Relaxed point defects in Cd2SiO4 (Fd-3m)

Each is one defect in a periodic cell, named by the atoms that it adds and removes. Nearby atoms may have rearranged, and its site needn't be the most stable one. Unless it was free, the lattice is the bulk crystal's, which may come from another functional.

Cd in place of one O atom (Cd25O47Si12, charge +2), loosely relaxed in r2SCAN:
84
Lattice="-8.6931 -4.3466 4.3466 -4.3466 4.3466 8.6931 -4.3466 8.6931 -4.3466" pbc="T T T"
O -6.658 6.49 -2.22
Cd -4.363 6.428 -2.051
O -4.493 2.29 -0.096
O -6.364 4.236 -0.107
O -8.902 6.615 -0.064
Cd -2.26 2.294 0.023
Cd -8.648 4.346 -0.025
O -11.287 4.364 0.028
Cd -6.537 6.525 0.066
O -4.232 6.439 0.189
O -6.643 8.828 0.212
Si -12.968 4.517 0.287
Si -7.581 1.115 1.081
Si -7.559 9.858 1.122
Cd -11.206 5.899 1.722
O -13.086 4.339 1.942
O -8.544 0.176 2.048
O -6.643 2.084 2.046
O -4.22 4.499 2.041
Cd -10.828 0.007 2.179
Cd -4.368 2.224 2.2
O -8.913 4.282 2.238
Cd -6.561 4.369 2.227
O -8.5 8.996 2.155
Cd -2.309 0.045 2.328
O -10.764 2.318 2.28
O -2.05 2.302 2.3
Cd -8.595 6.677 2.31
O -6.368 6.661 2.335
Cd -10.8 8.588 2.263
O -4.543 -0.109 2.36
Si -9.804 3.277 3.236
Si -5.477 -1.107 3.292
Si -5.391 7.626 3.271
O -13.106 6.632 4.145
O -8.832 2.36 4.197
O -10.777 4.274 4.153
O -6.359 8.559 4.244
O -8.751 11.21 4.208
O -6.455 -0.19 4.271
Cd -8.713 0.023 4.324
Cd -6.523 2.125 4.308
Cd -4.295 4.372 4.306
O -8.721 -2.51 4.379
Cd -13.049 4.36 4.384
Cd -10.748 6.645 4.398
Cd -8.637 8.708 4.417
O -10.99 0.204 4.481
O -4.192 2.079 4.493
O -6.598 4.435 4.531
O -8.474 6.369 4.584
O -10.896 8.983 4.56
Si -11.955 1.128 5.461
Si -7.535 5.399 5.507
Si -11.918 9.874 5.482
O -10.991 2.083 6.409
O -15.25 6.468 6.373
O -12.863 8.866 6.394
Cd -8.73 2.134 6.508
Cd -10.819 4.369 6.496
O -8.48 4.435 6.486
O -6.587 6.367 6.461
Cd -12.981 6.543 6.484
O -8.779 -0.174 6.586
O -6.44 2.183 6.592
O -4.448 4.165 6.611
O -13.139 4.246 6.675
O -10.71 6.661 6.653
O -8.78 8.542 6.691
Si -5.447 3.127 7.399
Si -9.751 -1.091 7.575
Si -9.775 7.612 7.636
O -10.667 -0.097 8.52
O -6.04 4.228 8.539
O -13.135 2.309 8.56
Cd -10.838 2.214 8.694
Cd -8.701 4.377 8.747
Cd -15.107 6.467 8.675
O -8.509 2.135 8.842
O -10.981 4.499 8.823
O -12.859 6.428 8.806
Cd -10.78 0.024 10.797
Cd -13.03 2.23 10.811
O -10.754 2.288 11.004

Cd in place of one O atom (Cd25O47Si12, charge +4), loosely relaxed in r2SCAN:
84
Lattice="-8.6931 -4.3466 4.3466 -4.3466 4.3466 8.6931 -4.3466 8.6931 -4.3466" pbc="T T T"
O -6.667 6.409 -2.225
Cd -4.337 6.352 -1.968
Cd -6.687 8.676 -2.019
O -4.454 2.28 -0.058
O -6.321 4.24 -0.076
Cd -8.566 4.292 -0.07
Cd -2.201 2.304 0.045
O -11.318 4.246 0.016
O -8.988 6.587 0.046
Cd -6.491 6.504 0.06
O -4.2 6.452 0.234
O -6.705 8.764 0.229
Si -12.979 4.4 0.414
Si -7.557 1.089 1.103
Cd -10.982 6.089 1.143
Si -7.627 9.796 1.123
O -13.151 4.193 2.024
O -4.184 4.46 2.033
O -8.524 0.15 2.072
O -6.629 2.069 2.076
Cd -4.321 2.191 2.228
Cd -6.514 4.339 2.189
O -9.093 4.492 2.165
O -8.606 8.893 2.158
O -10.765 2.345 2.291
O -2.002 2.256 2.315
O -6.238 6.626 2.324
Cd -10.847 8.819 2.302
O -4.561 -0.146 2.392
Cd -8.384 6.677 2.387
Si -9.87 3.391 3.205
Si -5.492 -1.12 3.304
Si -5.334 7.626 3.291
O -8.838 2.504 4.137
O -13.001 6.636 4.11
O -8.817 11.274 4.142
O -10.812 4.381 4.154
Cd -4.283 4.404 4.242
O -6.376 8.534 4.221
Cd -8.742 0.177 4.294
Cd -6.548 2.211 4.296
O -6.493 -0.297 4.378
Cd -13.076 4.375 4.367
O -8.65 -2.603 4.491
O -10.972 0.211 4.474
O -4.259 2.025 4.514
O -6.662 4.527 4.451
Cd -10.763 6.622 4.53
Cd -8.641 8.826 4.451
O -10.91 8.9 4.526
O -8.544 6.464 4.568
Si -11.932 1.12 5.477
Si -7.575 5.45 5.478
Si -11.938 9.83 5.465
O -10.972 2.062 6.441
O -8.526 4.496 6.448
O -15.327 6.379 6.398
O -6.616 6.394 6.44
O -12.896 8.828 6.37
O -8.704 -0.206 6.548
Cd -8.774 2.208 6.466
O -6.503 2.321 6.55
O -4.488 4.212 6.453
Cd -13.037 6.517 6.486
Cd -10.862 4.354 6.55
O -13.125 4.268 6.679
O -10.742 6.649 6.746
O -8.777 8.5 6.695
Si -5.474 3.257 7.329
Si -9.698 -1.116 7.554
Si -9.75 7.581 7.675
O -10.618 -0.138 8.505
O -6.046 4.305 8.516
O -13.081 2.34 8.6
Cd -8.677 4.38 8.723
Cd -15.076 6.434 8.707
O -8.48 2.116 8.813
Cd -10.796 2.181 8.752
O -12.841 6.407 8.84
O -10.947 4.47 8.868
Cd -10.839 -0.062 10.777
Cd -13.038 2.2 10.871
Cd -15.158 4.338 10.855
O -10.758 2.231 11.071

Cd in place of one O atom (Cd25O47Si12, charge +3, atomic moments summing to 0.7 μB), loosely relaxed in r2SCAN:
84
Lattice="-8.6931 -4.3466 4.3466 -4.3466 4.3466 8.6931 -4.3466 8.6931 -4.3466" pbc="T T T"
O -6.671 6.443 -2.211
Cd -4.351 6.369 -1.987
O -4.478 2.276 -0.085
O -6.345 4.229 -0.101
Cd -8.606 4.311 -0.051
Cd -2.232 2.298 0.035
O -8.984 6.589 0.008
O -11.291 4.306 0.058
Cd -6.517 6.509 0.075
O -4.219 6.446 0.218
O -6.675 8.79 0.233
Si -12.969 4.432 0.4
Si -7.565 1.092 1.091
Si -7.593 9.826 1.129
Cd -11.062 6.138 1.316
O -13.151 4.23 2.016
O -4.209 4.473 2.027
O -8.535 0.152 2.055
O -6.634 2.06 2.068
Cd -4.349 2.204 2.205
Cd -6.553 4.336 2.202
O -8.953 4.366 2.207
O -8.554 8.95 2.17
Cd -2.345 0.01 2.347
O -10.756 2.327 2.288
O -2.028 2.278 2.305
O -6.302 6.635 2.333
Cd -10.826 8.757 2.313
O -4.562 -0.139 2.38
Cd -8.473 6.673 2.369
Si -9.823 3.334 3.215
Si -5.5 -1.116 3.299
Si -5.361 7.625 3.278
O -10.78 4.327 4.149
O -13.05 6.637 4.125
O -8.83 2.427 4.172
Cd -4.29 4.395 4.248
O -6.371 8.549 4.226
O -8.759 11.292 4.176
O -6.49 -0.244 4.328
Cd -8.742 0.118 4.302
Cd -6.526 2.161 4.309
Cd -13.057 4.365 4.367
Cd -10.767 6.607 4.412
Cd -8.64 8.768 4.445
O -8.679 -2.577 4.459
O -10.987 0.205 4.473
O -4.221 2.044 4.5
O -6.637 4.479 4.49
O -8.517 6.423 4.581
O -10.899 8.936 4.558
Si -11.946 1.121 5.468
Si -7.559 5.425 5.489
Si -11.933 9.848 5.48
O -10.982 2.068 6.424
O -15.288 6.425 6.391
O -12.893 8.848 6.384
Cd -8.754 2.174 6.487
O -4.466 4.202 6.478
Cd -10.84 4.365 6.52
O -8.5 4.463 6.466
O -6.604 6.378 6.451
Cd -13.001 6.529 6.479
O -8.741 -0.185 6.562
O -6.457 2.285 6.588
O -13.131 4.255 6.672
O -10.723 6.656 6.671
O -8.773 8.517 6.692
Si -5.444 3.243 7.361
Si -9.724 -1.104 7.56
Si -9.765 7.587 7.644
O -10.642 -0.121 8.509
O -6.047 4.296 8.53
O -13.109 2.33 8.583
Cd -10.821 2.194 8.722
Cd -8.687 4.374 8.734
Cd -15.078 6.447 8.698
O -8.493 2.123 8.83
O -10.96 4.478 8.842
O -12.843 6.408 8.82
Cd -10.821 -0.024 10.791
Cd -13.041 2.203 10.847
Cd -15.163 4.335 10.854
O -10.768 2.255 11.038

Cd in place of one Si atom (Cd25O48Si11, charge -2), relaxed in r2SCAN:
84
Lattice="-8.6931 -4.3466 4.3466 -4.3466 4.3466 8.6931 -4.3466 8.6931 -4.3466" pbc="T T T"
O -6.693 6.371 -2.284
Cd -4.357 6.417 -2.139
O -8.819 6.672 -0.153
O -4.496 2.289 -0.119
O -10.708 4.181 -0.133
O -6.347 4.23 -0.127
Cd -2.25 2.193 -0.006
Cd -8.595 4.346 -0.038
Cd -6.528 6.555 -0.026
O -6.708 8.807 0.144
O -4.274 6.375 0.217
Si -7.561 1.09 1.047
Cd -11.953 5.417 1.086
Si -7.617 9.783 1.089
O -8.54 0.169 1.978
O -6.614 2.049 2.018
O -4.24 4.463 2.098
O -8.552 8.87 2.071
Cd -10.831 -0.025 2.209
Cd -2.246 -0.017 2.181
Cd -4.328 2.176 2.19
Cd -6.534 4.343 2.176
Cd -8.616 6.542 2.175
O -4.497 -0.111 2.275
O -10.711 2.264 2.329
O -2.06 2.318 2.318
O -13.173 4.183 2.331
O -8.808 4.192 2.313
O -6.369 6.644 2.304
O -10.729 6.664 2.312
Si -5.437 -1.076 3.25
Si -9.78 3.258 3.261
Si -5.43 7.599 3.268
O -8.831 -2.016 4.208
O -6.379 -0.107 4.19
O -8.805 2.32 4.236
O -10.727 4.192 4.233
O -13.193 6.673 4.221
O -6.393 8.521 4.239
O -8.837 10.981 4.203
Cd -8.72 0.094 4.321
Cd -6.516 2.161 4.327
Cd -8.711 8.677 4.329
Cd -13.078 4.346 4.443
Cd -4.365 4.333 4.38
Cd -10.864 6.543 4.424
O -11.062 0.168 4.5
O -4.231 2.05 4.478
O -6.655 4.461 4.471
O -8.545 6.384 4.494
O -10.968 8.871 4.488
Si -7.611 5.424 5.429
Si -11.95 9.784 5.423
Si -11.993 1.09 5.479
O -15.324 6.37 6.347
O -12.895 8.807 6.331
O -11.021 2.048 6.426
O -8.569 4.461 6.385
O -6.672 6.38 6.369
Cd -6.514 0.086 6.526
Cd -8.712 2.162 6.524
Cd -10.864 4.343 6.506
Cd -13.066 6.555 6.511
O -6.412 2.332 6.627
O -4.49 4.205 6.644
O -8.801 8.523 6.646
O -8.85 -0.107 6.661
O -13.168 4.23 6.692
O -10.735 6.645 6.671
Si -9.79 -1.076 7.603
Si -5.432 3.254 7.608
Si -9.771 7.6 7.61
O -10.765 -0.111 8.542
O -13.159 2.289 8.543
O -6.396 4.204 8.55
Cd -10.849 2.175 8.712
Cd -8.66 4.333 8.674
Cd -15.179 6.414 8.682
O -8.561 2.05 8.809
O -10.942 4.463 8.8
O -12.822 6.374 8.765
Cd -10.859 -0.017 10.793
Cd -13.047 2.194 10.789
O -10.722 2.318 10.98

Cd in place of one Si atom (Cd25O48Si11, charge -1, atomic moments summing to 0.9 μB), loosely relaxed in r2SCAN:
84
Lattice="-8.6931 -4.3466 4.3466 -4.3466 4.3466 8.6931 -4.3466 8.6931 -4.3466" pbc="T T T"
O -6.692 6.371 -2.277
Cd -4.366 6.408 -2.133
O -4.494 2.288 -0.118
O -10.704 4.172 -0.141
O -6.353 4.227 -0.127
O -8.828 6.657 -0.143
Cd -2.253 2.201 -0.014
Cd -8.591 4.338 -0.044
Cd -6.526 6.542 -0.018
O -6.706 8.796 0.148
O -4.271 6.379 0.208
Si -7.565 1.092 1.051
Cd -11.958 5.429 1.082
Si -7.614 9.787 1.087
O -8.551 0.171 1.979
O -6.619 2.05 2.023
O -4.236 4.465 2.092
O -8.544 8.87 2.077
Cd -10.833 -0.024 2.207
Cd -2.262 -0.018 2.189
Cd -4.334 2.176 2.189
Cd -6.53 4.338 2.181
Cd -8.61 6.55 2.184
O -4.503 -0.119 2.287
O -10.729 2.288 2.311
O -2.054 2.304 2.313
O -13.182 4.173 2.335
O -8.82 4.209 2.299
O -6.372 6.645 2.305
O -10.715 6.67 2.326
Si -5.447 -1.085 3.257
Si -9.787 3.271 3.253
Si -5.426 7.596 3.267
O -8.842 -2.008 4.197
O -6.383 -0.113 4.202
O -8.817 2.332 4.224
O -10.741 4.209 4.22
O -13.184 6.657 4.213
O -6.391 8.528 4.233
O -8.825 10.991 4.214
Cd -8.724 0.099 4.316
Cd -6.519 2.163 4.33
Cd -8.702 8.672 4.337
Cd -13.084 4.338 4.449
Cd -4.364 4.333 4.376
Cd -10.856 6.55 4.431
O -11.061 0.171 4.489
O -4.228 2.049 4.478
O -6.655 4.46 4.47
O -8.548 6.383 4.491
O -10.962 8.87 4.496
Si -7.611 5.422 5.429
Si -11.953 9.788 5.426
Si -11.989 1.092 5.475
O -15.317 6.371 6.348
O -12.891 8.796 6.333
O -11.017 2.05 6.421
O -8.57 4.46 6.385
O -6.674 6.384 6.366
Cd -6.512 0.096 6.528
Cd -8.71 2.163 6.521
Cd -10.859 4.338 6.51
Cd -13.057 6.542 6.513
O -6.403 2.336 6.636
O -8.807 8.529 6.649
O -8.838 -0.113 6.657
O -13.167 4.227 6.687
O -4.476 4.209 6.651
O -10.734 6.646 6.668
Si -9.783 -1.084 7.593
Si -5.428 3.265 7.612
Si -9.772 7.596 7.614
O -10.753 -0.119 8.536
O -13.159 2.288 8.545
O -6.389 4.208 8.564
Cd -10.85 2.176 8.706
Cd -8.664 4.333 8.676
Cd -15.173 6.407 8.674
O -8.561 2.049 8.812
O -10.948 4.465 8.804
O -12.831 6.378 8.768
Cd -10.851 -0.018 10.778
Cd -13.053 2.201 10.786
O -10.727 2.304 10.985

Si in place of one O atom (Cd24O47Si13, charge +2), loosely relaxed in r2SCAN:
84
Lattice="-8.6931 -4.3466 4.3466 -4.3466 4.3466 8.6931 -4.3466 8.6931 -4.3466" pbc="T T T"
O -6.703 6.379 -2.216
Cd -4.314 6.554 -2.104
O -4.491 2.269 -0.094
Cd -8.62 4.139 -0.08
O -11.123 4.227 -0.063
O -6.395 4.201 -0.07
Cd -2.191 2.209 0.032
Cd -6.531 6.472 0.011
O -4.208 6.421 0.139
O -6.703 8.755 0.12
O -9.233 6.487 0.199
Si -12.116 5.188 0.86
Si -7.581 9.862 0.997
Si -7.618 1.072 1.099
Si -10.111 5.974 1.625
O -8.572 0.105 2.043
O -12.992 4.418 1.997
O -4.187 4.458 2.012
O -8.554 9.098 2.05
O -6.708 2.084 2.067
O -9.214 4.548 2.126
Cd -2.226 -0.021 2.16
Cd -4.375 2.138 2.159
O -10.753 2.321 2.214
Cd -6.508 4.347 2.194
O -6.099 6.589 2.232
Cd -10.789 8.658 2.245
O -2.032 2.273 2.294
O -4.509 -0.25 2.495
Cd -8.076 7.114 2.725
Si -9.915 3.318 3.202
Si -5.594 -1.113 3.346
Si -5.252 7.607 3.253
O -8.825 2.488 4.074
O -13.081 6.624 4.121
O -6.411 8.428 4.116
O -10.84 4.287 4.156
O -8.885 10.989 4.244
O -6.498 -0.131 4.307
Cd -8.743 0.09 4.302
Cd -4.303 4.366 4.281
Cd -10.802 6.555 4.272
O -8.617 -2.37 4.413
O -10.981 0.168 4.437
O -4.194 2.103 4.378
Cd -6.521 2.212 4.393
Cd -13.108 4.363 4.375
O -6.667 4.534 4.448
O -11.161 8.847 4.542
Cd -8.995 8.826 4.628
O -8.572 6.431 4.73
Si -11.939 1.1 5.419
Si -7.577 5.406 5.535
Si -12.047 9.833 5.5
O -15.216 6.419 6.229
O -10.969 2.062 6.365
O -8.524 4.405 6.444
Cd -12.971 6.564 6.425
Cd -8.712 2.118 6.522
Cd -10.79 4.387 6.501
O -6.611 6.366 6.466
Cd -6.506 8.67 6.453
O -12.999 8.885 6.454
O -8.743 -0.185 6.568
O -4.538 4.14 6.595
O -6.456 2.252 6.654
O -13.054 4.269 6.674
O -10.729 6.698 6.652
O -8.797 8.599 6.789
Si -9.73 -1.104 7.543
Si -5.491 3.228 7.588
Si -9.775 7.591 7.661
O -10.655 -0.115 8.486
Cd -15.283 6.331 8.506
O -13.065 2.306 8.593
O -6.413 4.2 8.562
Cd -10.835 2.201 8.703
Cd -8.689 4.341 8.741
O -12.957 6.314 8.815
O -8.607 2.103 8.872
O -10.96 4.498 8.86
Cd -10.916 -0.029 10.753
Cd -13.067 2.121 10.867
O -10.805 2.272 11.05

Si in place of one O atom (Cd24O47Si13, charge +4), loosely relaxed in r2SCAN:
84
Lattice="-8.6931 -4.3466 4.3466 -4.3466 4.3466 8.6931 -4.3466 8.6931 -4.3466" pbc="T T T"
O -6.679 6.392 -2.193
Cd -4.347 6.427 -2.036
Cd -8.347 4.182 -0.189
O -4.478 2.23 -0.112
O -6.217 4.227 -0.083
Cd -2.288 2.356 0.043
Cd -6.399 6.477 0.058
O -9.305 6.382 0.17
O -4.165 6.471 0.184
O -6.758 8.723 0.329
O -11.284 4.64 0.444
Si -13.033 4.647 0.555
Si -7.548 1.089 1.101
Si -7.638 9.852 1.155
Si -10.349 5.65 1.353
O -8.523 0.148 2.041
O -9.245 4.502 2.036
O -4.152 4.466 2
O -6.646 2.103 2.071
O -13.297 4.305 2.123
Cd -4.385 2.158 2.196
O -10.789 2.326 2.203
Cd -6.455 4.343 2.206
Cd -10.897 8.5 2.223
O -8.624 9.048 2.227
O -2.089 2.278 2.336
O -6.149 6.595 2.287
Cd -2.439 0.004 2.426
O -4.592 -0.287 2.474
Cd -8.215 6.909 2.462
Si -9.913 3.303 3.196
Si -5.646 -1.164 3.338
Si -5.297 7.638 3.28
O -8.813 2.477 4.05
O -10.829 4.275 4.143
O -13.102 6.646 4.139
Cd -4.261 4.397 4.227
O -6.411 8.511 4.155
O -8.602 11.528 4.248
O -6.521 -0.177 4.31
Cd -8.747 0.07 4.303
Cd -10.815 6.538 4.261
O -8.81 -2.465 4.424
O -10.963 0.25 4.424
Cd -6.523 2.18 4.384
Cd -13.1 4.385 4.396
O -6.646 4.492 4.436
O -4.22 2.052 4.48
O -8.571 6.379 4.545
Cd -8.746 8.797 4.496
O -10.951 8.906 4.511
Si -11.906 1.141 5.45
Si -7.582 5.412 5.458
Si -11.941 9.838 5.451
O -10.94 2.084 6.407
O -8.497 4.419 6.423
O -15.295 6.448 6.392
O -6.659 6.378 6.417
Cd -12.99 6.526 6.414
O -12.927 8.856 6.362
Cd -8.693 2.135 6.489
O -4.453 4.218 6.463
Cd -10.795 4.383 6.515
O -8.795 -0.17 6.573
O -10.714 6.694 6.627
O -6.376 2.249 6.681
O -13.085 4.285 6.687
O -8.731 8.535 6.688
Si -5.404 3.291 7.417
Si -9.767 -1.096 7.561
Si -9.71 7.563 7.601
O -10.657 -0.099 8.524
O -13.073 2.347 8.594
O -6.08 4.309 8.574
Cd -15.092 6.435 8.648
Cd -10.808 2.221 8.719
Cd -8.607 4.344 8.71
O -8.505 2.128 8.837
O -12.859 6.383 8.817
O -10.907 4.506 8.861
Cd -10.844 -0.022 10.781
Cd -13.114 2.18 10.84
Cd -15.14 4.328 10.803
O -10.852 2.197 11.061

Si in place of one O atom (Cd24O47Si13, charge +6), loosely relaxed in r2SCAN:
84
Lattice="-8.6931 -4.3466 4.3466 -4.3466 4.3466 8.6931 -4.3466 8.6931 -4.3466" pbc="T T T"
O -6.727 6.376 -2.164
Cd -4.391 6.362 -1.998
Cd -6.753 8.693 -1.926
Cd -7.92 3.752 -0.614
O -4.355 2.24 -0.061
O -5.991 4.328 -0.021
Cd -2.159 2.352 0.056
Cd -6.438 6.543 0.088
O -11.213 4.416 0.193
O -9.312 6.459 0.219
O -4.161 6.477 0.208
O -6.733 8.781 0.329
Si -13.085 4.555 0.522
Si -10.015 5.175 0.844
Si -7.741 9.812 1.126
Si -7.546 1.061 1.154
O -4.12 4.472 2.043
O -8.505 0.132 2.116
O -6.641 2.124 2.052
O -13.221 4.234 2.094
O -9.249 4.558 2.095
Cd -4.343 2.178 2.22
Cd -6.426 4.351 2.197
O -8.713 8.909 2.154
O -2.037 2.247 2.321
O -10.825 2.4 2.254
O -6.141 6.601 2.295
O -4.581 -0.245 2.498
Cd -8.218 6.823 2.537
Si -5.685 -1.079 3.319
Si -9.964 3.319 3.289
Si -5.3 7.638 3.292
O -8.839 2.494 4.087
O -13.025 6.637 4.067
O -10.781 4.402 4.191
Cd -4.308 4.42 4.234
O -6.426 8.502 4.16
O -8.698 11.504 4.202
Cd -8.752 0.087 4.342
Cd -6.569 2.233 4.331
Cd -13.002 4.337 4.317
O -8.663 -2.561 4.448
O -6.535 -0.159 4.36
O -10.963 0.258 4.445
O -6.722 4.549 4.413
Cd -8.704 8.879 4.447
O -4.301 2.042 4.478
O -10.925 8.94 4.524
O -8.631 6.451 4.591
Cd -10.826 6.667 4.61
Si -11.967 9.872 5.428
Si -11.898 1.151 5.479
Si -7.613 5.453 5.48
Cd -13.372 6.394 6.217
O -12.998 8.85 6.259
O -10.96 2.126 6.428
Cd -8.757 2.231 6.446
O -4.512 4.249 6.443
O -8.559 4.498 6.447
O -6.658 6.401 6.422
O -15.523 6.438 6.463
O -8.781 -0.151 6.576
Cd -6.598 0.047 6.618
O -6.458 2.31 6.625
Cd -10.852 4.445 6.627
O -8.654 8.511 6.642
O -13.102 4.29 6.677
O -10.736 6.785 6.852
Si -5.474 3.319 7.369
Si -9.749 -1.099 7.538
Si -9.541 7.594 7.671
O -10.659 -0.151 8.524
O -13.061 2.369 8.605
O -6.111 4.322 8.567
Cd -10.798 2.191 8.724
Cd -8.616 4.361 8.739
Cd -15.126 6.398 8.696
O -8.506 2.149 8.799
O -10.906 4.487 8.916
O -12.938 6.306 8.909
Cd -10.918 -0.016 10.747
Cd -15.101 4.353 10.826
Cd -13.105 2.194 10.857
O -10.833 2.211 11.086

Si in place of one O atom (Cd24O47Si13, charge -2), loosely relaxed in r2SCAN:
84
Lattice="-8.6931 -4.3466 4.3466 -4.3466 4.3466 8.6931 -4.3466 8.6931 -4.3466" pbc="T T T"
Cd -4.381 6.446 -2.154
O -6.661 6.465 -2.24
O -8.766 6.72 -0.365
O -4.479 2.322 -0.103
O -6.401 4.26 -0.125
Cd -2.228 2.187 0.023
O -11.13 4.317 -0.024
Cd -6.522 6.567 0.032
O -4.242 6.422 0.133
O -6.572 8.862 0.123
Cd -8.846 4.523 0.164
Si -12.127 5.226 0.914
Si -7.62 1.104 1.051
Si -7.51 9.843 1.072
O -13.061 4.331 1.925
O -8.56 0.139 2.015
O -6.634 2.036 1.998
O -4.274 4.49 2.022
Cd -6.602 4.316 2.147
O -8.392 8.943 2.092
O -4.509 -0.061 2.159
Cd -2.258 0.008 2.194
Cd -4.383 2.21 2.177
Si -10.804 6.44 2.198
O -10.777 2.161 2.269
O -2.118 2.304 2.287
O -8.791 3.909 2.334
Cd -8.405 6.632 2.275
O -6.254 6.641 2.317
Cd -10.762 8.871 2.272
Si -5.43 -1.046 3.123
Si -9.773 3.03 3.278
Si -5.365 7.646 3.263
O -6.383 -0.087 4.031
O -8.802 2.088 4.248
Cd -12.903 4.495 4.223
O -6.361 8.535 4.233
O -8.843 10.988 4.198
Cd -6.52 2.125 4.311
O -10.723 3.909 4.258
Cd -4.409 4.365 4.329
O -13.38 6.708 4.272
O -8.688 -2.43 4.355
Cd -8.591 -0.16 4.443
Cd -8.702 8.705 4.354
O -11.024 0.134 4.484
O -4.174 2.057 4.464
O -6.651 4.438 4.48
O -8.421 6.45 4.611
Cd -10.768 6.613 4.598
O -10.963 8.935 4.641
Si -11.991 1.097 5.422
Si -7.553 5.401 5.482
Si -11.971 9.843 5.528
O -11.046 2.03 6.409
Cd -10.883 4.317 6.447
O -8.554 4.434 6.379
O -15.267 6.466 6.372
Cd -8.731 2.115 6.523
O -6.582 6.317 6.459
Cd -12.993 6.587 6.528
Cd -6.497 8.622 6.543
O -12.921 8.872 6.474
O -6.416 2.352 6.625
O -4.489 4.203 6.624
O -13.152 4.272 6.647
O -8.991 -0.102 6.657
O -8.805 8.54 6.678
O -10.715 6.639 6.756
Si -9.901 -1.057 7.613
Si -5.439 3.27 7.6
Si -9.78 7.642 7.663
O -10.864 -0.069 8.533
O -13.133 2.324 8.564
O -6.412 4.204 8.551
Cd -8.706 4.366 8.62
Cd -10.861 2.21 8.657
Cd -15.192 6.435 8.653
O -11.018 4.499 8.767
O -12.908 6.433 8.804
O -8.577 2.06 8.864
Cd -10.847 0.009 10.783
Cd -13.021 2.186 10.813
O -10.76 2.309 10.916

Si in place of one O atom (Cd24O47Si13, charge +3, atomic moments summing to 0.6 μB), loosely relaxed in r2SCAN:
84
Lattice="-8.6931 -4.3466 4.3466 -4.3466 4.3466 8.6931 -4.3466 8.6931 -4.3466" pbc="T T T"
O -6.715 6.363 -2.201
Cd -4.368 6.483 -2.096
Cd -8.321 4.073 -0.166
O -4.5 2.238 -0.119
O -6.21 4.254 -0.078
Cd -2.289 2.25 0.007
Cd -6.507 6.517 0.029
O -9.22 6.437 0.126
O -4.201 6.435 0.147
O -11.076 4.592 0.249
O -6.713 8.779 0.171
Si -12.404 5.341 1.008
Si -7.59 1.064 1.104
Si -7.61 9.851 1.061
Si -10.181 5.679 1.317
O -9.189 4.481 2.033
O -4.145 4.47 2.043
O -8.561 0.122 2.05
O -6.684 2.094 2.056
O -13.13 4.415 2.076
O -8.583 9.015 2.085
Cd -2.332 -0.029 2.212
Cd -4.37 2.154 2.178
O -10.791 2.336 2.192
Cd -6.425 4.352 2.206
O -6.137 6.603 2.247
Cd -10.838 8.608 2.219
O -2.047 2.279 2.301
O -4.556 -0.24 2.471
Cd -8.185 6.936 2.606
Si -9.916 3.304 3.184
Si -5.618 -1.12 3.319
Si -5.297 7.623 3.269
O -8.82 2.489 4.05
O -10.831 4.294 4.115
O -13.085 6.624 4.109
O -6.429 8.472 4.132
O -6.518 -0.161 4.3
Cd -8.78 0.153 4.305
Cd -4.287 4.359 4.331
Cd -10.796 6.556 4.273
O -8.778 11.076 4.272
O -8.754 -2.26 4.44
O -11.003 0.191 4.414
O -4.215 2.087 4.434
Cd -6.52 2.192 4.401
Cd -13.102 4.348 4.403
O -6.639 4.496 4.45
O -11.074 8.848 4.529
Cd -8.862 8.849 4.461
O -8.58 6.369 4.65
Si -11.928 1.118 5.428
Si -7.58 5.383 5.501
Si -12.012 9.807 5.476
O -15.279 6.43 6.326
O -10.939 2.076 6.357
O -8.527 4.393 6.425
O -6.631 6.347 6.436
Cd -13.018 6.519 6.383
Cd -6.499 8.659 6.434
O -12.979 8.843 6.423
Cd -8.669 2.129 6.542
Cd -10.795 4.386 6.502
O -8.77 -0.17 6.586
O -6.387 2.265 6.684
O -4.462 4.197 6.67
O -13.072 4.267 6.686
O -10.757 6.702 6.662
O -8.763 8.542 6.665
Si -9.759 -1.094 7.561
Si -5.449 3.258 7.62
Si -9.719 7.579 7.599
O -10.667 -0.128 8.539
O -13.09 2.314 8.587
O -6.377 4.219 8.595
Cd -15.198 6.42 8.595
Cd -10.846 2.182 8.682
Cd -8.676 4.318 8.723
O -12.933 6.314 8.816
O -8.593 2.076 8.87
O -10.95 4.479 8.864
Cd -10.884 -0.015 10.834
Cd -13.097 2.159 10.842
O -10.839 2.244 11.05
